Relaxed structures from a DFT study of Ag at the Σ13 (510)[001] symmetric tilt grain boundary in bcc Mo

They can include metastable forms and reference structures, such as a clean host or a free molecule. Learned potentials proposed many of the starting structures, and made any amorphous part.

A periodic cell (AgMo125), relaxed in r2SCAN with the first 18 atoms held:
126
Lattice="4.7262 8.0329 0 -4.7262 8.0329 0 0 0 26.3832" pbc="T T T"
Mo -3.151 6.823 0
Mo 0 6.823 0
Mo 3.151 6.823 0
Mo -3.151 9.971 0
Mo 0 9.97 0
Mo 3.151 9.97 0
Mo 0 3.778 1.269
Mo -1.575 11.81 1.269
Mo 1.575 11.81 1.269
Mo 0 0.577 1.606
Mo -1.575 8.61 1.606
Mo 1.575 8.61 1.606
Mo 0 0.577 24.777
Mo -1.575 8.61 24.777
Mo 1.575 8.61 24.777
Mo 0 3.778 25.114
Mo -1.575 11.81 25.114
Mo 1.575 11.81 25.114
Mo -1.576 5.631 2.186
Mo 1.575 5.63 2.187
Mo -0.001 13.663 2.187
Mo -3.151 10.492 2.971
Mo -0.001 10.492 2.974
Mo 3.15 10.492 2.974
Mo -3.151 7.408 3.449
Mo 0 7.409 3.448
Mo 3.149 7.409 3.448
Mo -0.002 4.348 4.165
Mo -1.576 12.38 4.165
Mo 1.574 12.379 4.163
Mo -0.002 1.222 4.73
Mo -1.576 9.255 4.731
Mo 1.574 9.256 4.734
Mo -1.577 6.18 5.32
Mo 1.573 6.182 5.322
Mo -0.003 14.213 5.321
Mo -1.579 3.087 5.984
Mo 1.572 3.087 5.975
Mo -0.003 11.12 5.983
Mo -3.154 8.033 6.586
Mo -0.003 8.031 6.583
Mo 3.147 8.032 6.583
Mo -0.003 4.95 7.195
Mo -1.58 12.983 7.195
Mo 1.572 12.982 7.192
Mo -0.006 1.853 7.834
Mo -1.578 9.887 7.834
Mo 1.571 9.886 7.853
Mo -1.578 6.807 8.433
Mo 1.571 6.811 8.445
Mo -0.006 14.839 8.434
Mo -1.584 3.694 9.014
Mo 1.571 3.686 9
Mo 0 11.727 9.012
Mo -3.155 8.643 9.7
Mo -0.001 8.66 9.715
Mo 3.143 8.659 9.715
Mo -3.157 5.57 10.21
Mo -0.003 5.571 10.212
Mo 3.141 5.571 10.212
Mo -0.022 2.403 10.921
Mo -1.571 10.438 10.92
Mo 1.567 10.434 10.992
Mo -1.558 7.463 11.555
Mo 1.575 7.467 11.595
Mo -0.019 15.495 11.556
Mo -1.589 4.249 11.93
Mo 1.56 4.271 11.916
Mo -0.012 12.28 11.927
Mo -3.15 6.144 13.193
Mo -0.006 6.094 13.192
Mo 3.162 6.092 13.192
Mo -0.037 9.239 13.189
Mo 3.188 9.236 13.193
Ag -3.148 9.466 13.191
Mo -1.561 4.248 14.456
Mo 1.59 4.272 14.47
Mo 0.014 12.281 14.456
Mo -1.551 7.463 14.828
Mo 1.583 7.468 14.788
Mo -0.011 15.496 14.829
Mo 1.585 10.434 15.393
Mo -0.002 2.404 15.462
Mo -1.553 10.437 15.462
Mo -3.142 5.568 16.174
Mo 0.011 5.571 16.172
Mo 3.156 5.571 16.172
Mo -3.144 8.642 16.682
Mo 0.01 8.658 16.668
Mo 3.154 8.659 16.668
Mo -1.572 3.695 17.371
Mo 1.582 3.686 17.384
Mo 0.011 11.726 17.373
Mo 1.581 6.812 17.939
Mo -1.568 6.808 17.951
Mo 0.004 14.841 17.952
Mo 0.004 1.854 18.549
Mo 1.581 9.886 18.531
Mo -1.568 9.887 18.55
Mo 0.006 4.95 19.189
Mo -1.571 12.983 19.189
Mo 1.58 12.982 19.191
Mo -3.146 8.033 19.798
Mo 0.006 8.031 19.801
Mo 3.156 8.032 19.801
Mo -1.571 3.087 20.401
Mo 1.581 3.087 20.409
Mo 0.006 11.12 20.401
Mo -1.57 6.179 21.064
Mo 1.581 6.182 21.062
Mo 0.005 14.212 21.064
Mo 1.579 9.255 21.649
Mo 0.003 1.221 21.652
Mo -1.571 9.254 21.653
Mo 0.004 4.348 22.218
Mo -1.571 12.381 22.218
Mo 1.58 12.379 22.22
Mo -3.148 7.409 22.934
Mo 0.003 7.41 22.936
Mo 3.153 7.41 22.936
Mo -3.147 10.492 23.413
Mo 0.003 10.492 23.41
Mo 3.154 10.493 23.41
Mo -1.574 5.631 24.198
Mo 1.577 5.63 24.197
Mo 0.002 13.663 24.197

A periodic cell (AgMo125), relaxed in r2SCAN with the first 18 atoms held:
126
Lattice="4.7262 8.0329 0 -4.7262 8.0329 0 0 0 26.3832" pbc="T T T"
Mo -3.151 6.823 0
Mo 0 6.823 0
Mo 3.151 6.823 0
Mo -3.151 9.971 0
Mo 0 9.97 0
Mo 3.151 9.97 0
Mo 0 3.778 1.269
Mo -1.575 11.81 1.269
Mo 1.575 11.81 1.269
Mo 0 0.577 1.606
Mo -1.575 8.61 1.606
Mo 1.575 8.61 1.606
Mo 0 0.577 24.777
Mo -1.575 8.61 24.777
Mo 1.575 8.61 24.777
Mo 0 3.778 25.114
Mo -1.575 11.81 25.114
Mo 1.575 11.81 25.114
Mo -1.575 5.628 2.198
Mo 1.575 5.629 2.191
Mo 0 13.661 2.196
Mo -3.151 10.493 2.981
Mo 0 10.49 2.975
Mo 3.15 10.49 2.975
Mo -3.151 7.406 3.448
Mo 0 7.406 3.455
Mo 3.151 7.407 3.455
Mo 0 4.342 4.172
Mo -1.577 12.376 4.171
Mo 1.575 12.376 4.171
Mo 0.001 1.22 4.736
Mo -1.577 9.252 4.736
Mo 1.575 9.254 4.74
Mo -1.575 6.176 5.333
Mo 1.574 6.177 5.325
Mo -0.001 14.209 5.331
Mo -1.577 3.079 5.989
Mo 1.573 3.089 6.009
Mo -0.002 11.112 5.988
Mo -3.153 8.03 6.587
Mo -0.002 8.024 6.596
Mo 3.148 8.024 6.596
Mo 0.001 4.939 7.205
Mo -1.58 12.973 7.204
Mo 1.574 12.971 7.206
Mo 0 1.841 7.847
Mo -1.58 9.875 7.847
Mo 1.573 9.884 7.859
Mo -1.584 6.803 8.441
Mo 1.573 6.798 8.445
Mo 0.004 14.836 8.441
Mo -1.574 3.68 9.027
Mo -0.007 11.713 9.025
Mo 1.572 3.681 9.077
Mo -3.154 8.645 9.735
Mo 0.004 8.648 9.725
Mo 3.14 8.649 9.725
Mo -3.155 5.547 10.227
Mo -0.032 5.599 10.208
Mo 3.173 5.601 10.206
Mo -0.04 2.326 10.949
Mo -1.546 10.358 10.945
Mo 1.569 10.422 10.994
Mo -1.589 7.432 11.582
Mo 1.575 7.437 11.567
Mo 0.012 15.466 11.583
Mo -1.563 4.214 11.934
Ag 1.573 4.201 11.923
Mo -0.031 12.248 11.931
Mo -3.152 9.194 13.136
Mo -3.151 6.069 13.191
Mo -0.01 6.135 13.196
Mo 3.162 6.136 13.197
Mo 0.009 9.266 13.218
Mo 3.14 9.265 13.215
Mo -1.57 4.268 14.462
Mo 1.581 4.277 14.496
Mo 0.01 12.3 14.46
Mo -1.584 7.466 14.791
Mo 1.578 7.466 14.785
Mo 0.017 15.497 14.792
Mo 0.01 2.416 15.382
Mo 1.58 10.446 15.381
Mo -1.577 10.451 15.383
Mo -3.147 5.585 16.175
Mo 0.018 5.569 16.163
Mo 3.14 5.57 16.162
Mo 0.003 8.66 16.641
Mo 3.153 8.659 16.641
Mo -3.148 8.667 16.654
Mo -1.573 3.691 17.363
Mo 1.577 3.691 17.381
Mo 0.003 11.724 17.362
Mo -1.573 6.819 17.934
Mo 1.578 6.819 17.933
Mo 0.002 14.851 17.934
Mo 0.002 1.857 18.523
Mo -1.573 9.89 18.523
Mo 1.577 9.89 18.523
Mo 0 4.955 19.181
Mo -1.572 12.988 19.181
Mo 1.577 12.987 19.183
Mo -3.149 8.036 19.785
Mo 0.002 8.039 19.788
Mo 3.153 8.039 19.788
Mo -1.573 3.091 20.394
Mo 1.578 3.086 20.4
Mo 0.003 11.123 20.394
Mo -1.573 6.186 21.054
Mo 1.578 6.186 21.053
Mo 0.003 14.219 21.054
Mo 0.001 1.227 21.643
Mo -1.573 9.26 21.643
Mo 1.578 9.259 21.642
Mo 0.001 4.351 22.213
Mo -1.574 12.384 22.212
Mo 1.577 12.383 22.211
Mo -3.149 7.412 22.927
Mo 0.001 7.413 22.929
Mo 3.152 7.413 22.929
Mo -3.149 10.495 23.408
Mo 0.002 10.495 23.407
Mo 3.152 10.494 23.406
Mo -1.575 5.631 24.191
Mo 1.576 5.631 24.19
Mo 0.001 13.664 24.19

A periodic cell (AgMo125), relaxed in r2SCAN with the first 18 atoms held:
126
Lattice="4.7262 8.0329 0 -4.7262 8.0329 0 0 0 26.3832" pbc="T T T"
Mo -3.151 6.823 0
Mo 0 6.823 0
Mo 3.151 6.823 0
Mo -3.151 9.971 0
Mo 0 9.97 0
Mo 3.151 9.97 0
Mo 0 3.778 1.269
Mo -1.575 11.81 1.269
Mo 1.575 11.81 1.269
Mo 0 0.577 1.606
Mo -1.575 8.61 1.606
Mo 1.575 8.61 1.606
Mo 0 0.577 24.777
Mo -1.575 8.61 24.777
Mo 1.575 8.61 24.777
Mo 0 3.778 25.114
Mo -1.575 11.81 25.114
Mo 1.575 11.81 25.114
Mo -1.577 5.631 2.193
Mo 1.574 5.63 2.194
Mo -0.001 13.662 2.192
Mo -3.153 10.495 2.976
Mo -0.001 10.494 2.976
Mo 3.149 10.495 2.976
Mo -3.152 7.41 3.45
Mo 3.15 7.411 3.45
Mo -0.001 7.41 3.455
Mo -0.002 4.349 4.168
Mo -1.577 12.382 4.172
Mo 1.574 12.382 4.172
Mo -0.002 1.231 4.743
Mo -1.577 9.258 4.736
Mo 1.573 9.259 4.736
Mo -1.577 6.182 5.333
Mo 1.571 6.182 5.332
Mo -0.002 14.217 5.323
Mo -1.58 3.089 5.989
Mo 1.573 3.089 5.988
Mo -0.003 11.12 5.995
Mo -3.155 8.032 6.576
Mo -0.004 8.04 6.591
Mo 3.148 8.03 6.576
Mo -0.004 4.952 7.199
Mo -1.579 12.983 7.201
Mo 1.571 12.984 7.201
Mo -0.005 1.861 7.858
Mo -1.58 9.89 7.852
Mo 1.57 9.891 7.853
Mo -1.574 6.816 8.442
Mo 1.565 6.816 8.441
Mo -0.005 14.844 8.434
Mo -1.583 3.691 9.028
Mo 1.572 3.692 9.028
Mo -0.006 11.723 9.029
Mo -3.133 8.63 9.662
Mo 3.124 8.63 9.661
Mo -0.005 8.676 9.738
Mo -3.163 5.588 10.219
Mo -0.007 5.606 10.206
Mo 3.148 5.588 10.219
Mo -1.621 10.449 10.996
Mo 1.6 10.448 10.996
Ag -0.01 2.237 11.193
Mo -1.581 7.497 11.585
Mo 1.577 7.497 11.586
Mo -0.001 15.529 11.578
Mo -1.609 4.337 11.909
Mo 1.578 4.335 11.912
Mo -0.014 12.294 11.908
Mo -3.164 6.121 13.193
Mo 0.002 6.125 13.183
Mo 3.168 6.12 13.192
Mo 0.002 9.266 13.198
Mo -3.12 9.255 13.387
Mo 3.123 9.254 13.391
Mo -1.563 4.285 14.436
Mo 1.595 4.285 14.437
Mo 0.015 12.303 14.444
Mo -1.564 7.467 14.805
Mo 1.579 7.466 14.806
Mo 0.007 15.494 14.829
Mo 0.011 2.42 15.387
Mo -1.565 10.451 15.395
Mo 1.588 10.451 15.395
Mo -3.145 5.58 16.169
Mo 0.009 5.577 16.166
Mo 3.163 5.58 16.169
Mo -3.143 8.663 16.666
Mo 0.007 8.663 16.655
Mo 3.158 8.664 16.667
Mo -1.566 3.693 17.356
Mo 1.581 3.693 17.356
Mo 0.007 11.723 17.363
Mo -1.569 6.813 17.937
Mo 1.581 6.812 17.937
Mo 0.006 14.846 17.942
Mo 0.006 1.857 18.528
Mo -1.569 9.889 18.531
Mo 1.582 9.889 18.531
Mo 0.006 4.952 19.185
Mo -1.569 12.984 19.183
Mo 1.581 12.984 19.183
Mo -3.146 8.035 19.796
Mo 0.005 8.035 19.792
Mo 3.156 8.036 19.796
Mo -1.57 3.089 20.394
Mo 1.581 3.089 20.395
Mo 0.005 11.12 20.397
Mo -1.57 6.184 21.056
Mo 1.58 6.184 21.056
Mo 0.005 14.217 21.058
Mo 0.005 1.225 21.646
Mo -1.571 9.258 21.646
Mo 1.58 9.258 21.646
Mo 0.004 4.348 22.215
Mo -1.572 12.382 22.213
Mo 1.58 12.382 22.213
Mo -3.148 7.411 22.933
Mo 0.003 7.411 22.931
Mo 3.154 7.411 22.933
Mo -3.148 10.494 23.408
Mo 0.003 10.494 23.409
Mo 3.154 10.495 23.408
Mo -1.574 5.63 24.192
Mo 1.577 5.63 24.192
Mo 0.002 13.664 24.193

A periodic cell (AgMo125), relaxed in r2SCAN with the first 18 atoms held:
126
Lattice="4.7262 8.0329 0 -4.7262 8.0329 0 0 0 26.3832" pbc="T T T"
Mo -3.151 6.823 0
Mo 0 6.823 0
Mo 3.151 6.823 0
Mo -3.151 9.971 0
Mo 0 9.97 0
Mo 3.151 9.97 0
Mo 0 3.778 1.269
Mo -1.575 11.81 1.269
Mo 1.575 11.81 1.269
Mo 0 0.577 1.606
Mo -1.575 8.61 1.606
Mo 1.575 8.61 1.606
Mo 0 0.577 24.777
Mo -1.575 8.61 24.777
Mo 1.575 8.61 24.777
Mo 0 3.778 25.114
Mo -1.575 11.81 25.114
Mo 1.575 11.81 25.114
Mo -1.576 5.631 2.195
Mo 1.573 5.631 2.194
Mo -0.001 13.666 2.193
Mo -3.155 10.495 2.978
Mo -0.001 10.497 2.979
Mo 3.151 10.496 2.978
Mo -0.001 7.412 3.447
Mo -3.15 7.412 3.455
Mo 3.149 7.412 3.455
Mo -0.002 4.357 4.188
Mo -1.579 12.381 4.171
Mo 1.575 12.381 4.171
Mo -0.002 1.234 4.737
Mo -1.577 9.261 4.742
Mo 1.573 9.26 4.742
Mo -1.574 6.183 5.324
Mo 1.57 6.183 5.324
Mo -0.003 14.218 5.333
Mo -1.578 3.094 5.997
Mo 1.57 3.095 5.997
Mo -0.004 11.127 5.997
Mo -3.163 8.046 6.586
Mo -0.004 8.033 6.584
Mo 3.156 8.046 6.586
Mo -1.577 12.988 7.2
Mo 1.57 12.989 7.2
Mo -0.004 4.959 7.262
Mo -0.005 1.847 7.871
Mo -1.576 9.896 7.856
Mo 1.566 9.896 7.855
Mo -1.624 6.848 8.39
Mo 1.613 6.847 8.391
Mo -0.005 14.836 8.451
Mo -1.598 3.669 9.034
Mo 1.587 3.67 9.035
Mo -0.005 11.72 9.032
Mo -3.16 8.645 9.723
Mo -0.005 8.625 9.731
Mo 3.149 8.645 9.723
Mo -3.14 5.574 10.213
Mo 3.127 5.575 10.213
Ag -0.008 5.699 10.256
Mo -0.01 2.357 10.99
Mo -1.575 10.421 10.993
Mo 1.558 10.421 10.993
Mo -1.613 7.525 11.639
Mo 1.608 7.522 11.638
Mo -0.002 15.482 11.585
Mo -1.592 4.181 11.922
Mo 1.568 4.178 11.92
Mo -0.014 12.266 11.926
Mo 0.002 6.055 13.127
Mo -3.149 6.086 13.18
Mo 3.153 6.086 13.181
Mo -3.156 9.247 13.242
Mo 3.159 9.245 13.241
Mo 0.001 9.233 13.252
Mo -1.571 4.232 14.437
Mo 1.598 4.231 14.434
Mo 0.014 12.279 14.45
Mo -1.561 7.422 14.8
Mo 1.575 7.423 14.8
Mo 0.007 15.471 14.8
Mo 0.01 2.391 15.387
Mo -1.562 10.417 15.394
Mo 1.582 10.417 15.394
Mo 0.008 5.561 16.145
Mo -3.142 5.557 16.158
Mo 3.157 5.557 16.157
Mo -3.144 8.64 16.645
Mo 0.006 8.639 16.643
Mo 3.156 8.64 16.645
Mo -1.569 3.675 17.354
Mo 1.581 3.675 17.354
Mo 0.006 11.707 17.36
Mo -1.569 6.796 17.929
Mo 1.58 6.795 17.929
Mo 0.005 14.831 17.928
Mo 0.005 1.839 18.521
Mo -1.57 9.872 18.521
Mo 1.58 9.872 18.521
Mo 0.005 4.937 19.171
Mo -1.571 12.97 19.176
Mo 1.58 12.97 19.176
Mo -3.146 8.022 19.784
Mo 0.005 8.022 19.784
Mo 3.155 8.023 19.783
Mo -1.57 3.076 20.39
Mo 1.58 3.076 20.39
Mo 0.005 11.109 20.391
Mo -1.571 6.173 21.051
Mo 1.58 6.173 21.05
Mo 0.005 14.206 21.05
Mo 0.004 1.216 21.641
Mo -1.572 9.25 21.641
Mo 1.579 9.25 21.64
Mo 0.003 4.341 22.208
Mo -1.573 12.374 22.209
Mo 1.579 12.374 22.21
Mo -3.148 7.406 22.927
Mo 0.002 7.406 22.927
Mo 3.153 7.406 22.927
Mo -3.149 10.489 23.406
Mo 0.003 10.489 23.405
Mo 3.153 10.489 23.406
Mo -1.574 5.628 24.186
Mo 1.577 5.628 24.187
Mo 0.001 13.662 24.187

A periodic cell (AgMo125), relaxed in r2SCAN with the first 18 atoms held:
126
Lattice="4.7262 8.0329 0 -4.7262 8.0329 0 0 0 26.3832" pbc="T T T"
Mo -3.151 6.823 0
Mo 0 6.823 0
Mo 3.151 6.823 0
Mo -3.151 9.971 0
Mo 0 9.97 0
Mo 3.151 9.97 0
Mo 0 3.778 1.269
Mo -1.575 11.81 1.269
Mo 1.575 11.81 1.269
Mo 0 0.577 1.606
Mo -1.575 8.61 1.606
Mo 1.575 8.61 1.606
Mo 0 0.577 24.777
Mo -1.575 8.61 24.777
Mo 1.575 8.61 24.777
Mo 0 3.778 25.114
Mo -1.575 11.81 25.114
Mo 1.575 11.81 25.114
Mo -1.574 5.629 2.196
Mo 1.575 5.63 2.197
Mo 0 13.663 2.195
Mo -3.153 10.493 2.98
Mo -0.001 10.493 2.978
Mo 3.151 10.493 2.979
Mo -3.15 7.409 3.458
Mo 0 7.408 3.455
Mo 3.151 7.409 3.458
Mo -0.001 4.346 4.18
Mo -1.576 12.379 4.172
Mo 1.574 12.379 4.172
Mo -0.001 1.222 4.739
Mo -1.576 9.256 4.744
Mo 1.575 9.256 4.744
Mo -1.576 6.18 5.335
Mo 1.572 6.18 5.335
Mo -0.002 14.214 5.333
Mo -1.576 3.084 5.997
Mo 1.571 3.084 5.997
Mo -0.002 11.118 5.993
Mo -3.151 8.031 6.6
Mo -0.002 8.029 6.597
Mo 3.147 8.031 6.6
Mo -0.003 4.954 7.232
Mo -1.579 12.978 7.204
Mo 1.575 12.979 7.204
Mo -0.004 1.852 7.856
Mo -1.578 9.879 7.862
Mo 1.571 9.88 7.861
Mo -1.573 6.802 8.458
Mo 1.566 6.802 8.457
Mo -0.004 14.837 8.456
Mo -1.58 3.691 9.032
Mo 1.572 3.691 9.032
Mo -0.004 11.726 9.025
Mo -0.004 8.642 9.735
Mo -3.161 8.661 9.729
Mo 3.154 8.663 9.729
Mo -3.156 5.573 10.219
Mo 3.146 5.575 10.218
Mo -0.005 5.567 10.301
Mo -0.007 2.387 11.002
Mo -1.569 10.429 10.973
Mo 1.553 10.431 10.973
Mo -1.616 7.497 11.569
Mo 1.612 7.497 11.565
Mo -0.001 15.483 11.59
Mo -1.629 4.188 11.925
Mo 1.611 4.189 11.919
Mo -0.013 12.279 11.93
Ag 0.001 6.034 13.192
Mo -3.149 6.091 13.193
Mo 3.15 6.091 13.192
Mo -3.163 9.235 13.191
Mo 0 9.174 13.187
Mo 3.161 9.233 13.193
Mo -1.609 4.189 14.466
Mo 1.63 4.189 14.461
Mo 0.014 12.277 14.454
Mo -1.609 7.497 14.819
Mo 1.619 7.498 14.817
Mo 0.006 15.483 14.794
Mo 0.009 2.386 15.381
Mo -1.553 10.431 15.408
Mo 1.57 10.429 15.412
Mo 0.007 5.567 16.082
Mo -3.145 5.573 16.166
Mo 3.158 5.573 16.164
Mo 0.004 8.641 16.648
Mo -3.153 8.66 16.653
Mo 3.163 8.66 16.655
Mo -1.57 3.691 17.352
Mo 1.581 3.691 17.352
Mo 0.006 11.725 17.36
Mo -1.565 6.803 17.927
Mo 1.574 6.803 17.927
Mo 0.005 14.838 17.928
Mo 0.005 1.852 18.527
Mo -1.57 9.88 18.521
Mo 1.579 9.88 18.522
Mo 0.004 4.955 19.15
Mo -1.573 12.979 19.179
Mo 1.581 12.979 19.18
Mo -3.144 8.031 19.784
Mo 0.004 8.03 19.786
Mo 3.154 8.03 19.784
Mo -1.57 3.083 20.387
Mo 1.577 3.084 20.387
Mo 0.004 11.118 20.392
Mo -1.571 6.179 21.049
Mo 1.578 6.179 21.049
Mo 0.004 14.214 21.051
Mo 0.003 1.22 21.644
Mo -1.573 9.255 21.639
Mo 1.579 9.255 21.64
Mo 0.004 4.346 22.202
Mo -1.572 12.38 22.211
Mo 1.579 12.379 22.212
Mo -3.148 7.41 22.925
Mo 0.002 7.409 22.929
Mo 3.153 7.41 22.925
Mo -3.15 10.494 23.404
Mo 0.002 10.493 23.405
Mo 3.154 10.494 23.404
Mo -1.573 5.63 24.187
Mo 1.577 5.63 24.186
Mo 0.002 13.663 24.188

A periodic cell (AgMo125), relaxed in r2SCAN with the first 18 atoms held:
126
Lattice="4.7262 8.0329 0 -4.7262 8.0329 0 0 0 26.3832" pbc="T T T"
Mo -3.151 6.823 0
Mo 0 6.823 0
Mo 3.151 6.823 0
Mo -3.151 9.971 0
Mo 0 9.97 0
Mo 3.151 9.97 0
Mo 0 3.778 1.269
Mo -1.575 11.81 1.269
Mo 1.575 11.81 1.269
Mo 0 0.577 1.606
Mo -1.575 8.61 1.606
Mo 1.575 8.61 1.606
Mo 0 0.577 24.777
Mo -1.575 8.61 24.777
Mo 1.575 8.61 24.777
Mo 0 3.778 25.114
Mo -1.575 11.81 25.114
Mo 1.575 11.81 25.114
Mo -1.577 5.632 2.188
Mo 1.575 5.63 2.193
Mo 0 13.665 2.188
Mo -3.152 10.495 2.971
Mo -0.001 10.497 2.976
Mo 3.15 10.497 2.976
Mo -0.001 7.41 3.449
Mo 3.149 7.41 3.45
Mo -3.152 7.412 3.452
Mo -0.001 4.35 4.169
Mo -1.578 12.383 4.169
Mo 1.573 12.386 4.17
Mo -0.002 1.228 4.737
Mo -1.577 9.261 4.737
Mo 1.574 9.262 4.73
Mo -1.577 6.184 5.325
Mo 1.573 6.19 5.333
Mo -0.002 14.216 5.325
Mo -1.58 3.089 5.99
Mo 1.572 3.095 5.982
Mo -0.002 11.122 5.99
Mo -3.154 8.038 6.592
Mo -0.002 8.033 6.576
Mo 3.147 8.034 6.577
Mo -0.005 4.954 7.198
Mo -1.577 12.987 7.198
Mo 1.572 12.988 7.206
Mo 0.004 1.865 7.848
Mo -1.588 9.899 7.847
Mo 1.571 9.883 7.838
Mo -1.583 6.817 8.441
Mo 0 14.85 8.441
Mo 1.572 6.801 8.454
Mo -1.584 3.696 9.021
Mo 1.571 3.689 9.019
Mo -0.001 11.729 9.021
Mo -3.155 8.654 9.73
Mo -0.029 8.683 9.657
Mo 3.171 8.683 9.656
Mo -3.157 5.567 10.223
Mo -0.021 5.583 10.213
Mo 3.158 5.583 10.212
Mo -0.007 2.404 10.981
Mo -1.584 10.437 10.981
Mo 1.567 10.402 11.008
Mo -1.551 7.472 11.577
Mo -0.028 15.506 11.577
Ag 1.574 7.638 11.658
Mo -1.589 4.235 11.929
Mo 1.564 4.287 11.898
Mo -0.01 12.268 11.928
Mo -3.15 6.119 13.183
Mo -0.045 6.095 13.226
Mo 3.199 6.092 13.224
Mo -3.152 9.277 13.19
Mo -0.016 9.401 13.336
Mo 3.165 9.4 13.336
Mo 1.589 4.27 14.436
Mo -1.576 4.258 14.463
Mo 0.028 12.292 14.463
Mo -1.577 7.459 14.803
Mo 1.581 7.47 14.773
Mo 0.014 15.492 14.804
Mo 0.015 2.424 15.409
Mo -1.571 10.457 15.409
Mo 1.585 10.455 15.435
Mo -3.144 5.585 16.177
Mo 0.01 5.574 16.169
Mo 3.156 5.574 16.17
Mo -3.145 8.66 16.655
Mo 0.008 8.657 16.656
Mo 3.155 8.657 16.656
Mo -1.566 3.692 17.374
Mo 1.581 3.689 17.365
Mo 0.003 11.724 17.374
Mo -1.569 6.812 17.939
Mo 1.581 6.817 17.923
Mo 0.005 14.845 17.938
Mo 0.005 1.854 18.534
Mo -1.571 9.887 18.535
Mo 1.58 9.887 18.541
Mo 0.006 4.952 19.184
Mo -1.572 12.985 19.184
Mo 1.58 12.985 19.188
Mo -3.146 8.035 19.793
Mo 0.004 8.036 19.795
Mo 3.155 8.036 19.796
Mo -1.57 3.088 20.401
Mo 1.58 3.086 20.399
Mo 0.004 11.121 20.401
Mo -1.572 6.184 21.058
Mo 1.579 6.184 21.053
Mo 0.004 14.217 21.058
Mo 0.004 1.224 21.647
Mo -1.572 9.257 21.647
Mo 1.579 9.258 21.649
Mo 0.004 4.349 22.215
Mo -1.572 12.382 22.214
Mo 1.579 12.382 22.216
Mo -3.148 7.412 22.932
Mo 0.003 7.41 22.933
Mo 3.153 7.411 22.933
Mo -3.149 10.494 23.41
Mo 0.001 10.494 23.41
Mo 3.154 10.494 23.41
Mo -1.575 5.631 24.193
Mo 1.577 5.631 24.191
Mo 0.001 13.664 24.191

A slab (AgMo125), relaxed in r2SCAN with the first 18 atoms held:
126
Lattice="4.7262 8.0329 0 -4.7262 8.0329 0 0 0 38.15" pbc="T T F"
Mo -0.001 0.581 16.855
Mo -1.576 8.614 16.855
Mo 1.574 8.614 16.855
Mo -0.001 3.778 17.191
Mo -1.576 11.811 17.191
Mo 1.574 11.811 17.191
Mo -3.152 6.834 18.464
Mo -0.001 6.834 18.464
Mo 3.15 6.834 18.464
Mo -3.152 9.975 18.459
Mo -0.001 9.975 18.459
Mo 3.15 9.975 18.459
Mo -0.001 3.777 19.731
Mo -1.576 11.81 19.731
Mo 1.574 11.81 19.731
Mo -0.001 0.579 20.065
Mo -1.576 8.612 20.065
Mo 1.574 8.612 20.065
Mo -1.577 4.218 6.505
Mo 1.574 4.22 6.505
Mo -0.001 12.252 6.505
Mo -1.575 7.398 7.108
Mo 1.574 7.393 7.107
Mo -0.003 15.429 7.108
Mo -0.001 2.528 7.527
Mo -1.577 10.56 7.527
Mo 1.574 10.561 7.527
Mo -3.152 5.578 8.118
Mo -0.001 5.578 8.119
Mo 3.15 5.578 8.119
Mo -3.152 8.633 8.733
Mo -0.001 8.633 8.734
Mo 3.15 8.633 8.733
Mo -1.577 3.69 9.406
Mo 1.574 3.69 9.406
Mo -0.001 11.723 9.406
Mo -1.577 6.794 10.054
Mo 1.574 6.794 10.054
Mo -0.001 14.827 10.054
Mo -0.001 1.84 10.616
Mo -1.577 9.873 10.616
Mo 1.574 9.872 10.616
Mo -0.001 4.947 11.226
Mo -1.577 12.98 11.226
Mo 1.574 12.98 11.225
Mo -3.152 8.028 11.87
Mo -0.001 8.028 11.87
Mo 3.15 8.028 11.87
Mo -1.577 3.087 12.463
Mo 1.574 3.087 12.464
Mo -0.001 11.12 12.463
Mo -1.576 6.18 13.14
Mo 1.574 6.18 13.14
Mo -0.001 14.213 13.14
Mo -0.001 1.227 13.719
Mo -1.576 9.26 13.719
Mo 1.574 9.26 13.718
Mo -0.001 4.349 14.279
Mo -1.576 12.382 14.279
Mo 1.574 12.382 14.279
Mo -3.152 7.411 15.007
Mo -0.001 7.412 15.007
Mo 3.15 7.412 15.007
Mo -3.152 10.495 15.479
Mo -0.001 10.495 15.478
Mo 3.15 10.495 15.478
Mo -1.577 5.631 16.269
Mo 1.574 5.632 16.269
Mo -0.001 13.665 16.269
Mo -1.576 5.631 20.655
Mo 1.574 5.631 20.654
Mo -0.002 13.664 20.655
Mo -3.152 10.498 21.433
Mo -0.002 10.499 21.439
Mo 3.151 10.499 21.439
Mo -3.152 7.412 21.915
Mo -0.001 7.412 21.908
Mo 3.15 7.412 21.908
Mo -0.001 4.352 22.644
Mo -1.576 12.385 22.644
Mo 1.575 12.383 22.634
Mo 0 1.228 23.198
Mo -1.577 9.261 23.199
Mo 1.575 9.26 23.195
Mo -1.577 6.185 23.794
Mo 1.574 6.186 23.794
Mo 0 14.218 23.794
Mo -1.575 3.097 24.466
Mo 1.575 3.099 24.456
Mo -0.002 11.13 24.466
Mo 0 8.029 25.032
Mo 3.15 8.029 25.032
Mo -3.152 8.04 25.056
Mo 0.001 4.947 25.689
Mo -1.578 12.98 25.689
Mo 1.575 12.988 25.665
Mo 0 1.855 26.297
Mo -1.577 9.888 26.297
Mo 1.575 9.889 26.297
Mo -1.577 6.802 26.906
Mo 1.575 6.804 26.915
Mo 0 14.835 26.906
Mo -1.583 3.707 27.536
Mo 1.575 3.695 27.546
Mo 0.007 11.74 27.536
Mo -3.151 8.653 28.148
Mo -0.003 8.652 28.108
Mo 3.152 8.652 28.108
Mo -3.151 5.548 28.73
Mo 0.003 5.55 28.744
Mo 3.146 5.55 28.744
Mo -0.034 2.477 29.408
Mo -1.542 10.51 29.408
Mo 1.575 10.479 29.441
Mo -1.561 7.433 30.015
Mo 1.575 7.419 30.036
Mo -0.015 15.466 30.015
Mo 1.575 4.349 30.646
Mo -1.586 4.402 30.607
Mo 0.009 12.435 30.607
Mo -0.057 9.283 31.043
Mo 3.206 9.284 31.042
Ag -3.151 9.353 31.444
Mo 0.021 6.079 31.626
Mo 3.128 6.078 31.626
Mo -3.151 6.161 31.609
